BeOsGe (I4mm)

BeOsGe was modelled from BeOsSi (I4mm; itself a constructed crystal) by replacing Si by Ge.

r2SCAN: meta-GGA DFT (VASP), gave the structure
HSE06: hybrid DFT (VASP), relaxed for itself

Computing times, on virtual CPUs of a shared Intel Xeon server
Method | k-points | One run
r2SCAN (VASP) | 9×9×9 | 43 s on 1 CPU
LAK (VASP) | 9×9×9 | 52 s on 1 CPU
MN12-SX (VASP) | 5×5×5 | 6.4 min on 1 CPU
HSE06 (VASP) | 5×5×5 | 2 min on 6 CPUs
RPA@r2SCAN (VASP) | n/a | 25 min on 8 CPUs
One run is the wall time to compute the 3-atom cell from scratch, at fixed geometry with those k-points, plus any analysis of its bands, orbitals and charges, which differs between methods. Semilocal runs correct the energies, forces and stresses of HSE06 (VASP) for a coarse k-mesh, and a single run's time leaves them out. The RPA's time for a cell covers about twenty starts of its program, on the primitive cell and several k-meshes, which count as one run.

Spin-orbit coupling is left out of the gap, though the crystal holds Os. A mobility here is the drift mobility that phonons alone allow, with no impurities, defects or alloy disorder; a Hall mobility can be 0.6 to 2 times that. It is from the Boltzmann equation at the r2SCAN geometry, with bands fitted to a separate HSE06 run and spin–orbit coupling added. The phonons and couplings are PBEsol's, as the program for them takes no meta-GGA. The phonons are adjusted to match the speeds of sound and zone-centre vibrations of r2SCAN (VASP), and PBEsol's permittivity is lowered by a rule tuned to measured ones. In tests with r2SCAN the mobility was 0.7 to 1.2 times the highest measured one for the purest crystals (Si, Ge, GaAs and InP). Across 33 crystals this ratio was typically 1.3, as it was with PBEsol, and between 0.8 and 5 in four cases out of five. A change of under about 10% can be numerical. For electrons and holes, two kinds of valley lie so close in energy that HSE06's usual error could change the mobility greatly. The HSE06 k-mesh is coarse, which can put its gap about 0.1 eV off.

data_BeOsGe
_symmetry_space_group_name_H-M 'I4mm'
_symmetry_Int_Tables_number 107
_cell_length_a 3.051
_cell_length_b 3.051
_cell_length_c 7.823
_cell_angle_alpha 90
_cell_angle_beta 90
_cell_angle_gamma 90
loop_
_atom_site_label
_atom_site_fract_x
_atom_site_fract_y
_atom_site_fract_z
Be1 0 0 0.6584
Ge1 0 0 0.3286
Os1 0 0 0.0054

Method | Band gap (eV) | Formation energy (eV/atom) | Volume per atom (Å³) | Electron mobility at 300 K (mean over directions), in cm²/(V s)
r2SCAN | 0.55 | −0.206 | 12.13 | 183
HSE06 | 1.02 | −0.324 | 12.04 | n/a

In r2SCAN the gap is indirect; the conduction edge is mainly Os d.

At 0 K, r2SCAN finds no imaginary vibration at the zone centre. The RPA's numerical error is about 5 meV per atom in a crystal with a clear gap and 15 in one without, or at times three times that, so it doesn't resolve smaller differences. In RPA@r2SCAN (VASP), at the r2SCAN geometry, this crystal's formation energy from the elements is −0.207 eV/atom.